Relaxed surfaces of PrAlO3 (I4/mcm)

Miller indices refer to the conventional cell with roughly a = 5.3 Å, c = 7.6 Å. A slab's termination, or an adsorbate's site, needn't be the most stable one. Unless it was free, the lattice is the bulk crystal's, which may come from another functional.

A (100) slab (8 Al, 24 O and 8 Pr atoms), relaxed in r2SCAN:
40
Lattice="5.3202 0 0 0 7.5849 0 0 0 25.84" pbc="T T F"
O 1.643 0 7.915
O 3.677 3.792 7.915
O 0 1.896 8.933
Pr 2.66 1.896 8.86
O 0 5.689 8.933
Pr 2.66 5.689 8.86
Al 0.207 0 9.011
Al 5.114 3.792 9.011
O 3.839 0 9.942
O 1.481 3.792 9.942
O 1.148 0 10.552
O 4.172 3.792 10.552
Al 2.68 0 11.58
Pr 0 1.896 11.589
O 2.66 1.896 11.563
Al 2.64 3.792 11.58
Pr 0 5.689 11.589
O 2.66 5.689 11.563
O 4.202 0 12.682
O 1.118 3.792 12.682
O 1.542 0 13.158
O 3.778 3.792 13.158
Al 0.02 0 14.26
O 0 1.896 14.277
Pr 2.66 1.896 14.251
Al 5.3 3.792 14.26
O 0 5.689 14.277
Pr 2.66 5.689 14.251
O 3.808 0 15.288
O 1.512 3.792 15.288
O 1.179 0 15.898
O 4.141 3.792 15.898
Al 2.867 0 16.829
Al 2.453 3.792 16.829
O 2.66 1.896 16.907
O 2.66 5.689 16.907
Pr 0 1.896 16.98
Pr 0 5.689 16.98
O 4.303 0 17.925
O 1.017 3.792 17.925

A (211) slab (10 Al, 30 O and 10 Pr atoms), relaxed in r2SCAN with the first 17 atoms held:
50
Lattice="5.3418 0 0 -2.6062 8.8517 0 0 0 26.911" pbc="T T F"
O 1.411 8.353 11.416
Al 2.692 0.819 11.753
O 1.368 2.136 12.09
O 2.915 6.29 12.244
O 4.039 2.028 12.32
Pr 0.065 6.453 12.32
Al 0.043 3.236 12.888
Pr 0.022 0.019 13.456
O 2.513 0.183 13.532
O 1.389 4.445 13.456
O 4.06 4.337 13.686
Al 2.736 5.654 14.023
O 1.411 6.971 14.36
O 0.223 2.273 14.514
Pr 2.714 2.437 14.591
O -1.26 6.863 14.591
Al 0.086 8.072 15.158
O 2.484 1.162 7.523
Al 2.684 2.534 8.513
Pr 0.13 8.197 8.866
O 4.073 3.532 8.987
O 2.533 8.365 9.03
O 1.312 3.499 9.11
Al 0.012 4.765 9.593
O -1.183 6.15 9.796
O 2.843 1.474 10.033
Pr 0.013 1.58 10.07
O 1.367 5.991 10.072
Al 2.755 7.227 10.466
Pr 2.7 4.123 11.086
O -1.255 8.448 11.232
O -0.139 4.199 11.324
Pr 0.072 4.803 15.62
O 4.032 0.418 15.784
O 2.551 5.039 15.858
O 1.367 0.294 15.987
Al 0.045 1.617 16.298
O 4.089 2.993 16.682
O 0.3 7.074 16.753
Pr 2.768 7.249 16.761
O 1.359 2.884 16.866
Al 2.68 4.077 17.563
Pr 2.721 0.804 18.034
O -0.097 0.994 18.118
O -1.303 5.295 18.054
O 1.325 5.141 18.349
Al 0.062 6.363 18.391
Pr -0.071 3.182 18.908
O 2.907 2.927 19.06
O -0.145 7.792 19.285
